Relaxed crystal structures

Cu3Mg(OH)6Cl2 (R-3m), relaxed in r2SCAN+rVV10:
{"group": "R-3m", "cell": {"a": 6.832, "c": 13.754}, "sites": [["Cu", "9d", 0.5, 0, 0.5], ["Mg", "3a", 0, 0, 0], ["O", "18h", 0.1267, 0.2534, 0.1051], ["H", "18h", 0.2032, 0.4064, 0.0785], ["Cl", "6c", 0, 0, 0.31]]}

CaCu3(OH)6Cl2 (C2), relaxed in r2SCAN+rVV10:
{"group": "C2", "cell": {"a": 11.053, "b": 6.618, "c": 6.424, "beta": 121.51}, "sites": [["Ca", "2a", 0, 0, 0], ["Cu", "2b", 0, 0.0669, 0.5], ["Cu", "4c", 0.2365, 0.306, 0.9997], ["O", "4c", 0.0368, 0.2509, 0.7635], ["O", "4c", 0.0675, 0.8572, 0.7458], ["O", "4c", 0.2433, 0.0495, 0.1516], ["H", "4c", 0.01, 0.7356, 0.6881], ["H", "4c", 0.0251, 0.3685, 0.2807], ["H", "4c", 0.2041, 0.5548, 0.6708], ["Cl", "4c", 0.1793, 0.5956, 0.2984]]}

Cu3Cd(OH)6Cl2 (R-3m), relaxed in r2SCAN+rVV10:
{"group": "R-3m", "cell": {"a": 6.756, "c": 15.024}, "sites": [["Cu", "9d", 0.5, 0, 0.5], ["Cd", "3a", 0, 0, 0], ["O", "18h", 0.1315, 0.263, 0.1132], ["H", "18h", 0.2072, 0.4144, 0.086], ["Cl", "6c", 0, 0, 0.3104]]}

Cu3Hg(OH)6Cl2 (R-3m), relaxed in r2SCAN+rVV10:
{"group": "R-3m", "cell": {"a": 6.751, "c": 15.39}, "sites": [["Cu", "9d", 0.5, 0, 0.5], ["Hg", "3a", 0, 0, 0], ["O", "18h", 0.132, 0.264, 0.1162], ["H", "18h", 0.2064, 0.4128, 0.0872], ["Cl", "6c", 0, 0, 0.3125]]}

Cu3Hg(OH)6Cl2 (R-3m), relaxed in r2SCAN:
{"group": "R-3m", "cell": {"a": 6.81, "c": 15.405}, "sites": [["Cu", "9d", 0.5, 0, 0.5], ["Hg", "3a", 0, 0, 0], ["O", "18h", 0.1309, 0.2618, 0.1169], ["H", "18h", 0.2048, 0.4096, 0.0882], ["Cl", "6c", 0, 0, 0.3147]]}
